Relaxed structures from a DFT study of interstitial H in amorphous In-Ga-Zn oxide (In:Ga:Zn = 5:1:6)

They can include metastable forms and reference structures, such as a clean host or a free molecule. Learned potentials proposed many of the starting structures, and made any amorphous part.

A periodic cell (Ga6HIn30O90Zn36, charge +1), relaxed in r2SCAN:
163
Lattice="12.7285 0 0 0 12.7285 0 0 0 12.7285" pbc="T T T"
O 8.309 2.942 0.068
O 5.268 7.06 0.144
O 3.642 3.222 0.259
O 8.239 5.911 0.34
Ga 12.486 8.505 0.263
O 11.742 2.269 0.414
Zn 11.443 4.255 0.443
In 4.814 4.953 0.366
O 0.453 5.012 0.534
O 12.495 10.374 0.535
In 7.064 10.5 0.524
Zn 3.891 1.359 0.95
Zn 9.271 7.433 0.974
O 3.37 8.958 1.195
O 2.039 0.963 1.3
O 9.086 10.451 1.323
In 10.803 11.614 1.357
Zn 1.269 11.806 1.374
O 9.731 0.758 1.493
O 5.763 1.612 1.524
O 2.983 6.061 1.572
Zn 5.208 8.309 1.716
In 8.267 4.313 1.801
O 0.402 7.938 1.921
In 7.708 0.741 1.971
O 10.325 4.08 2.065
O 5.996 4.55 2.084
O 12.344 0.023 2.277
In 0.906 5.813 2.312
H 3.503 6.409 2.319
O 6.297 9.755 2.265
In 11.21 2.008 2.517
Zn 1.956 8.986 2.537
O 9.935 7.84 2.745
Zn 8.921 9.575 3.035
O 7.867 2.619 3.059
O 0.172 3.143 3.084
O 1.497 10.795 3.051
In 1.762 1.855 3.182
O 5.048 7.125 3.293
Zn 11.772 8.264 3.303
In 5.681 2.768 3.361
Ga 6.196 5.73 3.546
O 8.017 5.705 3.497
O 7.742 12.134 3.503
O 3.578 2.777 3.554
O 10.637 10.777 3.623
O 12.062 6.214 3.75
O 4.623 12.208 3.829
Zn 12.565 11.764 3.965
O 1.765 5.406 4.189
In 9.951 6.122 4.156
In 6.281 10.765 4.155
O 2.307 8.199 4.276
Zn 9.447 12.371 4.338
O 10.435 1.317 4.43
In 2.955 11.233 4.446
Zn 9.159 2.815 4.538
O 1.576 0.317 4.605
Ga 4.053 7.863 4.677
O 8.037 9.511 4.745
O 5.386 4.62 4.809
In 12.635 4.327 4.862
O 4.569 9.617 4.87
In 3.2 4.208 5.035
O 6.082 1.728 5.088
O 10.57 4.271 5.105
Zn 0.915 7.129 5.096
O 12.422 8.809 5.061
Zn 4.877 0.377 5.544
O 1.407 3.01 5.615
In 10.482 9.852 5.603
O 9.943 7.563 5.788
O 12.196 11.49 5.869
O 8.289 3.463 6.135
O 4.112 6.773 6.131
Ga 1.598 1.274 6.199
Zn 8.059 8.187 6.175
O 9.498 11.705 6.231
O 5.889 11.544 6.322
Ga 6.986 2.294 6.535
O 0.205 5.895 6.492
In 0.697 10.004 6.61
O 2.654 11.006 6.577
O 3.428 1.098 6.736
Zn 4.634 10.154 6.803
Zn 10.056 3.692 6.943
In 5.52 5.279 6.862
In 11.12 0.258 7.024
O 3.313 4.372 7.129
O 7.271 6.596 7.069
In 11.383 7.093 7.32
In 7.713 11.543 7.393
O 0.41 0.891 7.534
O 11.343 9.248 7.508
O 7.605 0.896 7.572
O 5.82 3.271 7.579
Zn 3.078 7.609 7.552
Zn 1.48 4.956 7.675
O 1.384 8.499 7.732
O 7.727 9.454 7.66
O 10.4 2.039 7.902
Zn 3.936 2.608 7.858
O 10.279 5.331 8.019
Zn 3.199 12.284 8.04
O 4.554 8.783 8.063
Zn 6.194 7.732 8.329
Zn 8.355 5.666 8.451
O 0.386 3.771 8.791
O 10.789 11.86 8.801
O 5.551 5.857 8.935
O 2.195 6.394 8.919
In 8.633 1.843 9.099
Ga 11.127 10.095 9.135
O 2.66 0.894 9.388
In 0.791 1.804 9.432
O 8.122 3.88 9.384
O 11.902 6.963 9.474
O 4.266 11.462 9.492
Zn 6.134 3.545 9.584
In 11.614 4.842 9.627
Zn 7.959 9.548 9.607
O 4.124 3.335 9.658
In 3.744 5.358 9.717
O 7.653 11.527 9.744
In 1.128 8.112 9.834
Zn 4.645 9.513 9.925
O 0.009 9.925 10.023
O 6.385 8.53 10.104
O 9.802 9.238 10.099
O 6.714 1.562 10.266
O 8.543 6.495 10.306
Zn 11.149 0.005 10.463
Zn 10.312 7.37 10.617
In 5.863 12.31 10.62
O 9.666 1.221 10.771
Zn 2.955 12.412 10.846
O 3.112 8.812 10.86
O 0.211 0.325 10.973
Zn 3.414 2.337 11.088
O 1.487 2.701 11.275
Zn 8.687 12.287 11.278
O 10.632 4.539 11.38
In 8.51 4.579 11.372
Zn 0.412 11.077 11.475
O 6.21 4.23 11.597
In 6.951 7.225 11.622
O 3.208 5.535 11.675
O 4.471 0.815 11.796
O 0.932 7.68 11.891
O 5.432 10.616 11.915
O 10.379 11.528 11.898
Zn 9.749 9.689 12.109
In 6.383 2.143 12.251
O 2.178 11.456 12.293
Zn 1.924 4.192 12.442
Zn 3.631 10.207 12.431
In 2.95 7.438 12.476
O 10.781 7.99 12.483
Zn 0.663 1.499 12.583
Zn 9.95 1.88 12.556
O 8.032 8.712 12.551
O 7.324 12.6 12.663

A periodic cell (Ga6HIn30O90Zn36, charge +1), relaxed in HSE06:
163
Lattice="12.7285 0 0 0 12.7285 0 0 0 12.7285" pbc="T T T"
O 8.306 2.953 0.06
O 5.291 7.047 0.131
Ga 12.49 8.514 0.245
O 3.656 3.237 0.259
O 8.251 5.906 0.345
O 11.735 2.246 0.415
In 4.834 4.953 0.355
Zn 11.46 4.236 0.454
O 12.484 10.378 0.511
In 7.07 10.512 0.525
O 0.469 4.984 0.593
Zn 3.889 1.369 0.937
Zn 9.281 7.433 0.984
O 3.365 8.948 1.17
O 2.034 0.958 1.308
In 10.78 11.615 1.318
O 9.089 10.443 1.351
Zn 1.256 11.797 1.38
O 9.713 0.747 1.473
O 5.77 1.618 1.52
O 2.992 6.086 1.567
Zn 5.202 8.304 1.704
In 8.276 4.309 1.8
O 0.386 7.97 1.914
In 7.705 0.74 1.988
O 10.317 4.033 2.057
O 5.998 4.555 2.083
O 6.212 9.816 2.217
In 0.927 5.886 2.31
H 3.514 6.434 2.306
O 12.307 12.698 2.271
In 11.194 1.972 2.505
Zn 1.968 8.997 2.531
O 9.932 7.833 2.763
O 7.849 2.622 3.046
O 0.143 3.054 3.127
Zn 8.929 9.573 3.075
O 1.511 10.798 3.069
In 1.768 1.847 3.174
In 5.675 2.778 3.348
O 5.092 7.143 3.295
Zn 11.768 8.284 3.315
Ga 6.211 5.73 3.543
O 8.033 5.685 3.503
O 7.722 12.137 3.512
O 3.574 2.765 3.557
O 12.063 6.226 3.744
O 10.624 10.725 3.689
O 4.614 12.225 3.839
Zn 12.549 11.741 3.971
In 6.242 10.761 4.124
O 1.74 5.347 4.161
In 9.953 6.14 4.173
O 2.317 8.081 4.192
O 10.396 1.306 4.388
Zn 9.43 12.347 4.359
Zn 9.159 2.825 4.517
In 2.945 11.284 4.455
O 1.564 0.339 4.611
Ga 4.058 7.861 4.657
O 7.908 9.472 4.698
In 12.63 4.314 4.826
O 5.368 4.643 4.801
O 4.504 9.635 4.845
In 3.19 4.196 5.019
O 6.062 1.773 5.093
O 10.581 4.294 5.104
Zn 0.903 7.108 5.083
O 12.469 8.819 5.074
Zn 4.899 0.39 5.549
O 1.393 3.037 5.657
In 10.544 9.857 5.655
O 9.951 7.594 5.793
O 12.215 11.48 5.898
O 8.309 3.45 6.129
O 4.135 6.815 6.137
Ga 1.59 1.296 6.205
Zn 8.043 8.209 6.166
O 5.884 11.545 6.314
O 9.51 11.686 6.254
Ga 6.989 2.312 6.533
O 0.197 5.901 6.49
In 0.726 9.998 6.626
O 2.647 11.027 6.57
O 3.421 1.112 6.738
Zn 4.621 10.154 6.776
Zn 10.069 3.676 6.936
In 5.505 5.298 6.851
In 11.136 0.231 7.064
O 3.32 4.391 7.095
O 7.269 6.599 7.079
In 11.375 7.069 7.324
In 7.699 11.554 7.373
O 0.409 0.907 7.543
O 11.377 9.216 7.529
O 7.588 0.904 7.572
O 5.837 3.301 7.575
Zn 3.107 7.616 7.579
O 7.753 9.484 7.648
Zn 1.469 4.939 7.664
Zn 3.953 2.639 7.829
O 1.434 8.541 7.776
O 10.382 2.006 7.888
O 10.281 5.317 8.024
Zn 3.199 12.308 8.046
O 4.579 8.807 8.065
Zn 6.189 7.725 8.341
Zn 8.351 5.652 8.455
O 0.379 3.767 8.816
O 10.83 11.827 8.813
O 5.519 5.864 8.919
O 2.197 6.383 8.914
In 8.626 1.84 9.093
Ga 11.143 10.063 9.153
O 2.649 0.898 9.402
In 0.8 1.807 9.444
O 8.127 3.868 9.4
O 11.898 6.944 9.472
O 4.272 11.48 9.493
O 4.12 3.347 9.641
Zn 6.133 3.544 9.589
In 11.609 4.837 9.631
Zn 7.961 9.567 9.586
In 3.737 5.359 9.721
O 7.643 11.54 9.737
In 1.134 8.097 9.838
Zn 4.657 9.522 9.926
O 6.406 8.527 10.107
O 9.8 9.223 10.096
O 0.007 9.891 10.057
O 6.719 1.552 10.282
O 8.537 6.48 10.319
Zn 11.135 12.72 10.473
Zn 10.31 7.362 10.62
In 5.862 12.315 10.615
O 9.66 1.221 10.758
O 3.125 8.803 10.858
Zn 2.978 12.418 10.852
O 0.199 0.331 10.962
Zn 3.422 2.355 11.08
O 1.496 2.707 11.284
Zn 8.662 12.308 11.273
O 10.636 4.535 11.38
In 8.515 4.579 11.379
Zn 0.438 11.084 11.465
O 6.21 4.211 11.6
In 6.972 7.243 11.629
O 3.223 5.54 11.674
O 4.477 0.829 11.791
O 0.944 7.673 11.892
O 5.445 10.631 11.901
O 10.342 11.52 11.893
Zn 9.748 9.674 12.103
In 6.394 2.139 12.258
O 2.19 11.46 12.295
Zn 3.646 10.208 12.429
Zn 9.939 1.885 12.549
Zn 1.936 4.201 12.455
In 2.963 7.438 12.461
O 10.786 7.987 12.483
Zn 0.661 1.502 12.574
O 8.031 8.723 12.567
O 7.324 12.598 12.684

A periodic cell (Ga6HIn30O90Zn36, charge -1), relaxed in r2SCAN:
163
Lattice="12.7285 0 0 0 12.7285 0 0 0 12.7285" pbc="T T T"
O 8.228 2.972 0.034
O 5.183 7.131 0.236
O 0.089 5.482 0.344
Ga 12.492 7.338 0.289
Zn 3.79 10.765 0.276
O 11.756 2.391 0.424
Zn 11.28 4.319 0.415
In 4.718 4.986 0.391
O 8.353 5.88 0.382
In 7.027 10.42 0.411
Zn 4.078 0.644 0.973
Zn 9.224 7.456 0.996
O 12.196 10.125 1.079
O 2.115 1.099 1.204
O 3.372 8.996 1.167
O 2.715 4.965 1.306
O 9.029 10.468 1.254
In 10.774 11.671 1.428
Zn 1.235 11.965 1.444
O 9.748 0.826 1.487
H 4.059 11.787 1.545
O 5.771 1.387 1.723
In 8.248 4.313 1.811
Zn 5.182 8.341 1.799
In 7.744 0.667 2.04
O 0.518 7.71 1.952
O 10.309 4.055 2.076
O 6.019 4.557 2.087
O 12.36 0.151 2.288
In 1.01 5.529 2.345
O 6.342 9.788 2.264
Zn 1.862 9.031 2.403
In 11.278 2.091 2.516
O 10.03 7.975 2.673
Zn 11.802 9.009 2.805
In 1.917 2.032 3.047
O 0.309 3.361 3
Zn 8.86 9.635 2.991
O 7.863 2.615 3.063
O 1.517 10.881 3.066
O 5.132 7.152 3.334
In 5.684 2.762 3.394
Ga 6.264 5.751 3.533
O 8.095 5.776 3.468
O 10.611 10.809 3.575
O 7.857 12.093 3.58
O 12.104 6.088 3.697
O 3.619 2.896 3.754
O 4.579 12.061 3.942
Zn 0.016 12.034 4.034
In 10.055 6.286 4.075
O 1.895 5.705 4.222
In 6.354 10.768 4.225
O 2.42 8.551 4.287
O 10.485 1.413 4.394
Zn 9.543 12.446 4.417
O 1.46 0.648 4.534
Zn 9.164 2.898 4.502
In 3.08 10.786 4.454
Ga 4.086 7.835 4.688
O 5.506 4.634 4.818
Zn 0.762 7.271 4.824
O 12.399 8.935 4.83
O 8.151 9.512 4.786
In 12.575 4.402 4.907
O 4.811 9.491 5.047
O 6.067 1.672 5.121
O 10.512 4.33 5.101
In 3.259 4.476 5.092
In 10.469 9.861 5.548
Zn 4.791 0.35 5.555
O 1.383 3.304 5.799
O 9.985 7.606 5.798
O 12.205 11.569 5.845
O 4.024 6.623 6.044
O 8.269 3.417 6.133
Ga 1.594 1.48 6.155
Zn 8.092 8.205 6.235
O 6.034 11.588 6.284
O 9.557 11.747 6.291
O 0.184 5.982 6.426
In 0.693 10.017 6.481
O 2.615 11.005 6.526
Ga 6.995 2.225 6.565
O 3.383 1.138 6.754
In 5.611 5.236 6.849
Zn 10.027 3.676 6.925
Zn 4.863 10.235 7.001
In 11.184 0.279 7.123
O 7.31 6.598 7.081
O 3.383 4.365 7.209
In 11.418 7.13 7.316
O 0.427 1.05 7.502
Zn 1.446 4.919 7.529
Zn 3.064 7.592 7.487
O 11.371 9.3 7.499
In 7.77 11.552 7.473
O 5.88 3.245 7.62
O 1.338 8.479 7.592
O 7.614 0.89 7.683
O 7.795 9.469 7.728
Zn 4.024 2.597 7.845
O 10.385 2.064 7.941
O 10.3 5.337 7.976
O 4.591 8.661 7.975
Zn 3.141 12.249 8.013
Zn 8.393 5.654 8.44
Zn 6.188 7.652 8.382
O 0.42 3.841 8.822
O 2.123 6.359 8.806
O 5.499 5.804 8.87
O 4.638 11.353 8.949
O 10.922 11.894 8.897
In 8.64 1.839 9.197
Ga 11.184 10.108 9.175
O 2.562 0.679 9.437
In 0.877 1.923 9.417
O 8.118 3.866 9.383
O 11.91 6.961 9.481
In 11.571 4.839 9.589
In 3.654 5.28 9.592
O 4.128 3.263 9.68
Zn 6.117 3.682 9.675
In 1.134 8.118 9.692
Zn 7.948 9.527 9.7
O 7.638 11.523 9.833
Zn 4.675 9.551 9.875
O 6.374 8.472 10.132
O 0.013 9.898 10.14
O 8.591 6.507 10.239
O 9.833 9.299 10.166
O 6.621 1.603 10.382
O 3.059 8.747 10.448
Zn 10.271 7.406 10.548
In 5.707 12.319 10.49
Zn 11.326 12.645 10.633
O 9.715 1.147 10.813
O 0.305 0.62 10.996
Zn 2.221 12.419 11.026
Zn 3.498 2.25 11.184
O 10.588 4.386 11.304
Zn 8.705 12.246 11.339
O 1.652 2.959 11.355
In 8.49 4.621 11.356
O 6.306 4.92 11.449
O 3.227 5.725 11.556
In 6.867 7.062 11.611
O 4.134 0.443 11.701
O 5.341 10.557 11.819
O 1.028 8.009 11.9
O 10.444 11.508 11.967
Zn 0.373 10.006 12.057
In 3.18 7.735 12.214
Zn 9.896 9.624 12.232
Zn 1.805 4.584 12.346
In 6.357 2.036 12.409
O 10.803 7.764 12.445
O 1.893 11.213 12.448
Zn 9.939 1.924 12.547
O 8.026 8.623 12.489
Zn 0.726 1.746 12.598
O 4.538 2.973 12.675
O 7.303 12.58 12.712

A periodic cell (Ga6HIn30O90Zn36, charge -1), relaxed in HSE06:
163
Lattice="12.7285 0 0 0 12.7285 0 0 0 12.7285" pbc="T T T"
O 8.216 2.979 0.024
O 7.311 12.578 0.012
O 5.187 7.127 0.228
Ga 12.498 7.33 0.294
Zn 3.791 10.757 0.269
O 11.745 2.379 0.417
Zn 11.283 4.309 0.409
In 4.736 4.993 0.381
O 0.09 5.477 0.362
O 8.36 5.869 0.388
In 7.037 10.424 0.426
Zn 4.077 0.649 0.969
Zn 9.228 7.45 0.994
O 3.371 8.984 1.148
O 12.145 10.086 1.066
O 2.111 1.122 1.222
O 2.732 5.014 1.298
O 9.031 10.46 1.269
In 10.767 11.662 1.426
O 9.739 0.81 1.483
Zn 1.269 11.987 1.47
H 4.022 11.79 1.554
O 5.771 1.394 1.719
In 8.25 4.307 1.806
Zn 5.179 8.334 1.796
O 0.525 7.705 1.954
In 7.743 0.672 2.052
O 10.296 4.015 2.061
O 6.021 4.563 2.087
O 12.348 0.125 2.278
In 1.02 5.534 2.341
O 6.311 9.809 2.251
Zn 1.875 9.025 2.401
In 11.278 2.074 2.497
O 10.022 7.958 2.684
Zn 11.79 8.993 2.799
O 0.307 3.363 2.988
Zn 8.879 9.629 3.01
In 1.912 2.051 3.056
O 7.846 2.62 3.051
O 1.531 10.876 3.075
O 5.171 7.166 3.347
In 5.678 2.77 3.382
Ga 6.278 5.747 3.531
O 8.109 5.757 3.472
O 10.606 10.796 3.598
O 7.843 12.11 3.591
O 3.614 2.917 3.736
O 12.098 6.085 3.688
Zn 0.026 12.035 4.041
O 4.573 12.035 3.953
In 10.055 6.289 4.091
O 1.887 5.694 4.217
In 6.354 10.766 4.217
O 2.45 8.548 4.275
O 10.473 1.415 4.351
Zn 9.542 12.44 4.423
O 1.431 0.683 4.529
Zn 9.172 2.908 4.478
In 3.089 10.759 4.464
Ga 4.112 7.836 4.69
O 5.497 4.652 4.815
Zn 0.758 7.265 4.817
O 12.415 8.938 4.843
O 8.131 9.515 4.784
In 12.575 4.41 4.887
O 6.039 1.703 5.121
O 10.525 4.337 5.102
In 3.255 4.479 5.079
O 4.825 9.49 5.06
Zn 4.796 0.35 5.543
In 10.492 9.868 5.563
O 1.365 3.314 5.79
O 9.986 7.613 5.802
O 12.211 11.562 5.861
O 4.025 6.633 6.045
O 8.284 3.394 6.117
Ga 1.585 1.494 6.155
Zn 8.092 8.22 6.249
O 6.045 11.595 6.28
O 9.569 11.746 6.304
O 0.172 5.99 6.422
In 0.696 10.01 6.486
O 2.591 11.014 6.506
Ga 6.993 2.235 6.555
O 3.373 1.143 6.747
In 5.596 5.249 6.839
Zn 10.033 3.656 6.917
Zn 4.901 10.229 7.006
O 7.301 6.599 7.095
In 11.197 0.258 7.152
O 3.374 4.366 7.177
In 11.408 7.117 7.315
O 0.418 1.073 7.501
Zn 1.43 4.91 7.524
Zn 3.07 7.599 7.496
O 11.371 9.28 7.505
In 7.774 11.569 7.459
O 5.889 3.269 7.605
O 1.356 8.506 7.618
O 7.6 0.9 7.682
O 7.798 9.5 7.725
Zn 4.036 2.613 7.819
O 10.365 2.033 7.932
O 10.302 5.322 7.975
O 4.602 8.663 7.982
Zn 3.138 12.252 8.005
Zn 8.397 5.644 8.445
Zn 6.177 7.631 8.407
O 0.412 3.837 8.844
O 2.121 6.353 8.801
O 5.468 5.794 8.855
O 10.961 11.872 8.907
O 4.629 11.355 8.956
In 8.628 1.837 9.193
Ga 11.193 10.086 9.184
O 2.545 0.676 9.431
In 0.882 1.922 9.418
O 8.114 3.853 9.397
O 11.903 6.949 9.47
In 11.564 4.84 9.586
In 3.639 5.278 9.589
O 4.127 3.275 9.661
Zn 6.112 3.712 9.669
In 1.138 8.11 9.695
Zn 7.948 9.543 9.692
O 7.629 11.532 9.832
Zn 4.67 9.545 9.872
O 6.383 8.47 10.141
O 8.593 6.5 10.242
O 9.834 9.296 10.171
O 0.011 9.865 10.155
O 6.612 1.578 10.397
O 3.061 8.728 10.457
In 5.698 12.314 10.488
Zn 10.271 7.406 10.555
Zn 11.316 12.644 10.643
O 9.7 1.149 10.803
O 0.296 0.638 10.985
Zn 2.214 12.433 11.034
Zn 3.518 2.265 11.177
O 10.584 4.403 11.295
Zn 8.69 12.257 11.341
O 1.669 2.962 11.365
In 8.488 4.628 11.358
O 6.318 4.955 11.439
O 3.239 5.724 11.545
In 6.878 7.073 11.618
O 4.124 0.445 11.698
O 5.36 10.577 11.83
O 1.035 7.987 11.902
O 10.428 11.514 11.974
Zn 0.391 9.992 12.073
In 3.183 7.717 12.213
Zn 9.916 9.621 12.245
Zn 1.819 4.595 12.35
In 6.368 2.02 12.411
O 10.809 7.747 12.451
O 8.024 8.626 12.502
O 1.883 11.222 12.46
Zn 0.722 1.759 12.589
Zn 9.919 1.915 12.55
O 4.576 2.993 12.651

A periodic cell (Ga6HIn30O90Zn36, charge -1), relaxed in r2SCAN:
163
Lattice="12.7285 0 0 0 12.7285 0 0 0 12.7285" pbc="T T T"
O 8.213 2.991 0.034
O 0.083 5.478 0.347
O 5.195 7.155 0.259
Ga 12.494 7.334 0.291
Zn 3.783 10.791 0.334
O 11.729 2.394 0.421
Zn 11.269 4.325 0.418
In 4.714 5.015 0.422
O 8.323 5.893 0.382
In 7.037 10.416 0.418
Zn 4.04 0.717 1.018
Zn 9.217 7.455 1.002
O 12.116 10.081 1.074
O 3.377 9.011 1.215
O 2.083 1.134 1.28
O 2.721 5.045 1.336
O 9.026 10.474 1.283
In 10.763 11.679 1.441
O 9.735 0.831 1.479
Zn 1.243 11.999 1.469
H 4 11.837 1.587
O 5.785 1.4 1.705
In 8.234 4.331 1.819
Zn 5.187 8.352 1.833
In 7.739 0.657 2.035
O 0.514 7.699 1.957
O 10.293 4.085 2.081
O 6.014 4.575 2.105
O 12.352 0.152 2.315
O 6.361 9.792 2.277
In 0.988 5.526 2.358
In 11.241 2.102 2.514
Zn 1.895 8.976 2.487
O 10.007 7.972 2.69
Zn 11.795 8.961 2.804
O 0.266 3.34 2.949
Zn 8.838 9.63 3.007
O 1.481 10.827 3.047
O 7.874 2.618 3.062
In 1.849 2.001 3.19
In 5.706 2.75 3.391
O 5.133 7.191 3.389
O 8.08 5.773 3.496
Ga 6.244 5.767 3.557
O 10.632 10.862 3.612
O 7.838 12.099 3.591
O 3.648 2.84 3.682
O 12.095 6.087 3.722
O 4.649 12.209 3.937
Zn 12.622 11.915 4.011
In 10.05 6.264 4.089
In 6.314 10.781 4.216
O 1.814 5.542 4.275
O 2.288 8.393 4.337
O 10.466 1.413 4.397
In 2.994 11.152 4.427
Zn 9.153 2.903 4.527
Zn 9.508 12.456 4.451
O 1.619 0.381 4.555
Ga 4.016 7.883 4.698
O 5.481 4.631 4.825
O 12.347 8.931 4.837
O 8.127 9.525 4.797
In 12.615 4.36 4.908
Zn 0.731 7.223 4.85
O 4.623 9.614 4.927
O 6.122 1.718 5.145
O 10.546 4.305 5.113
In 3.261 4.367 5.057
O 1.412 3.021 5.489
Zn 4.892 0.384 5.624
In 10.462 9.862 5.575
O 9.975 7.593 5.807
O 12.223 11.551 5.883
O 4.032 6.666 6.062
Ga 1.633 1.311 6.166
O 8.291 3.457 6.169
Zn 8.096 8.207 6.234
O 6.012 11.552 6.299
O 9.544 11.744 6.322
In 0.728 9.973 6.44
O 0.169 5.948 6.456
Ga 7.003 2.288 6.606
O 2.639 11.03 6.554
O 3.427 1.112 6.794
In 5.578 5.295 6.837
Zn 10.068 3.67 6.937
Zn 4.697 10.258 6.905
O 7.308 6.608 7.071
In 11.191 0.256 7.151
O 3.262 4.337 7.157
In 11.396 7.12 7.332
O 0.444 1.025 7.522
Zn 3.09 7.605 7.518
O 11.373 9.282 7.517
In 7.736 11.545 7.499
O 5.837 3.3 7.617
Zn 1.456 5.03 7.611
O 1.354 8.476 7.613
O 7.586 0.905 7.695
O 7.815 9.455 7.75
Zn 3.98 2.633 7.858
O 10.395 2.05 7.95
O 10.29 5.334 7.996
O 4.601 8.717 7.958
Zn 3.172 12.271 8.09
Zn 8.373 5.647 8.431
Zn 6.218 7.727 8.356
O 0.399 3.848 8.794
O 5.483 5.881 8.841
O 2.165 6.388 8.868
O 10.927 11.889 8.925
O 4.638 11.385 9.015
In 8.647 1.833 9.2
Ga 11.196 10.102 9.188
In 0.871 1.947 9.434
O 8.102 3.859 9.381
O 2.572 0.735 9.482
O 11.917 6.959 9.495
In 11.563 4.841 9.607
O 4.11 3.306 9.686
Zn 6.111 3.643 9.671
In 3.714 5.34 9.677
In 1.141 8.141 9.717
Zn 7.967 9.534 9.727
O 7.632 11.53 9.84
Zn 4.676 9.573 9.867
O 6.372 8.5 10.14
O 8.579 6.511 10.232
O 9.849 9.301 10.191
O 0.02 9.911 10.164
O 6.6 1.622 10.396
O 3.076 8.749 10.463
Zn 10.263 7.402 10.554
In 5.709 12.325 10.559
Zn 11.34 12.646 10.656
O 9.714 1.144 10.813
O 0.308 0.647 11.02
Zn 2.218 12.452 11.068
Zn 3.488 2.27 11.185
O 10.566 4.386 11.31
Zn 8.714 12.239 11.342
O 1.641 2.987 11.381
In 8.466 4.635 11.352
O 6.275 4.94 11.43
O 3.225 5.761 11.608
In 6.861 7.083 11.612
O 4.118 0.468 11.747
O 1.033 8.026 11.919
O 5.326 10.565 11.873
O 10.443 11.515 11.982
Zn 0.369 10.014 12.091
In 3.184 7.773 12.252
Zn 9.94 9.62 12.267
In 6.338 2.067 12.418
Zn 1.815 4.6 12.385
Zn 9.919 1.938 12.539
O 10.798 7.736 12.452
O 8.041 8.634 12.487
O 1.879 11.229 12.479
Zn 0.726 1.778 12.64
O 4.515 3.004 12.687
O 7.299 12.574 12.698

A periodic cell (Ga6HIn30O90Zn36, charge -1), relaxed in HSE06:
163
Lattice="12.7285 0 0 0 12.7285 0 0 0 12.7285" pbc="T T T"
O 8.196 2.999 0.024
O 5.2 7.153 0.251
Ga 12.498 7.32 0.291
Zn 3.786 10.78 0.33
O 11.713 2.376 0.412
Zn 11.272 4.309 0.412
In 4.733 5.025 0.416
O 0.084 5.469 0.364
O 8.326 5.883 0.387
In 7.047 10.423 0.433
Zn 4.033 0.708 1.025
Zn 9.219 7.45 1
O 12.084 10.065 1.065
O 3.369 8.996 1.198
O 2.071 1.142 1.299
O 2.735 5.09 1.332
O 9.027 10.462 1.304
In 10.75 11.671 1.437
O 9.722 0.817 1.476
Zn 1.257 12.004 1.488
H 3.953 11.829 1.608
O 5.782 1.403 1.703
In 8.234 4.326 1.815
Zn 5.181 8.345 1.83
O 0.512 7.695 1.953
In 7.736 0.662 2.052
O 10.278 4.044 2.065
O 6.016 4.582 2.107
O 12.332 0.121 2.31
O 6.303 9.83 2.254
In 0.998 5.534 2.354
In 11.237 2.084 2.496
Zn 1.907 8.964 2.493
O 10.004 7.955 2.7
Zn 11.788 8.943 2.796
O 0.258 3.326 2.938
Zn 8.867 9.627 3.038
O 7.854 2.622 3.051
O 1.495 10.818 3.062
In 1.843 2.013 3.199
In 5.698 2.756 3.379
O 5.173 7.207 3.402
O 8.094 5.754 3.501
Ga 6.258 5.766 3.557
O 10.625 10.84 3.643
O 7.823 12.117 3.605
O 3.644 2.849 3.664
O 12.092 6.082 3.712
O 4.656 12.217 3.943
Zn 12.624 11.904 4.016
In 10.053 6.268 4.103
In 6.305 10.777 4.2
O 1.801 5.507 4.268
O 2.297 8.339 4.316
O 10.449 1.412 4.359
In 3 11.188 4.419
O 1.613 0.391 4.549
Zn 9.157 2.911 4.504
Zn 9.503 12.447 4.462
Ga 4.028 7.885 4.692
O 5.468 4.65 4.822
Zn 0.732 7.208 4.848
O 8.064 9.516 4.779
In 12.617 4.359 4.885
O 12.372 8.934 4.854
O 4.597 9.63 4.905
In 3.26 4.358 5.041
O 10.562 4.312 5.113
O 6.098 1.761 5.151
O 1.396 3.011 5.467
Zn 4.913 0.391 5.625
In 10.511 9.87 5.603
O 9.982 7.61 5.804
O 12.239 11.537 5.902
O 4.046 6.687 6.066
Ga 1.631 1.315 6.163
O 8.309 3.44 6.159
Zn 8.097 8.227 6.236
O 6.011 11.552 6.298
O 9.559 11.734 6.336
In 0.755 9.963 6.438
O 0.161 5.949 6.454
O 2.637 11.044 6.532
Ga 7.004 2.304 6.603
O 3.423 1.12 6.792
In 5.572 5.314 6.826
Zn 10.078 3.654 6.929
Zn 4.68 10.259 6.876
O 3.244 4.336 7.12
O 7.308 6.613 7.079
In 11.209 0.232 7.18
In 11.387 7.104 7.33
O 0.445 1.037 7.522
Zn 3.11 7.607 7.534
O 11.382 9.256 7.529
In 7.732 11.556 7.483
O 5.847 3.328 7.609
Zn 1.444 5.025 7.62
O 1.388 8.508 7.639
O 7.579 0.914 7.691
O 7.832 9.483 7.746
Zn 3.988 2.66 7.836
O 10.386 2.019 7.936
O 10.291 5.322 7.994
O 4.615 8.737 7.954
Zn 3.178 12.293 8.094
Zn 8.373 5.638 8.437
Zn 6.216 7.728 8.364
O 0.386 3.842 8.818
O 5.451 5.899 8.815
O 2.17 6.38 8.867
O 10.967 11.865 8.936
O 4.615 11.397 9.041
In 8.648 1.831 9.189
Ga 11.21 10.078 9.197
In 0.874 1.948 9.438
O 8.103 3.843 9.394
O 2.563 0.751 9.487
O 11.913 6.945 9.484
In 11.552 4.843 9.606
O 4.109 3.328 9.671
Zn 6.111 3.637 9.674
In 3.72 5.352 9.686
In 1.15 8.131 9.719
Zn 7.97 9.553 9.717
O 7.62 11.542 9.836
Zn 4.669 9.57 9.855
O 6.382 8.504 10.143
O 8.581 6.506 10.235
O 9.852 9.3 10.196
O 0.022 9.877 10.179
O 6.585 1.606 10.411
O 3.086 8.72 10.468
Zn 10.263 7.404 10.56
In 5.698 12.322 10.565
Zn 11.33 12.643 10.669
O 9.701 1.146 10.803
O 0.3 0.66 11.009
Zn 2.216 12.47 11.079
Zn 3.504 2.29 11.182
O 10.557 4.402 11.302
Zn 8.697 12.251 11.339
O 1.653 2.988 11.397
In 8.458 4.642 11.354
O 6.284 4.98 11.411
O 3.236 5.76 11.605
In 6.869 7.097 11.612
O 4.113 0.478 11.755
O 1.039 8.002 11.918
O 5.345 10.588 11.887
O 10.422 11.52 11.99
Zn 0.39 9.997 12.105
In 3.186 7.757 12.254
Zn 9.952 9.617 12.276
In 6.343 2.047 12.426
Zn 1.829 4.609 12.391
Zn 9.893 1.93 12.542
O 10.804 7.723 12.457
O 8.038 8.639 12.498
O 1.874 11.234 12.486
Zn 0.719 1.785 12.636
O 4.555 3.032 12.663
O 7.308 12.575 12.725
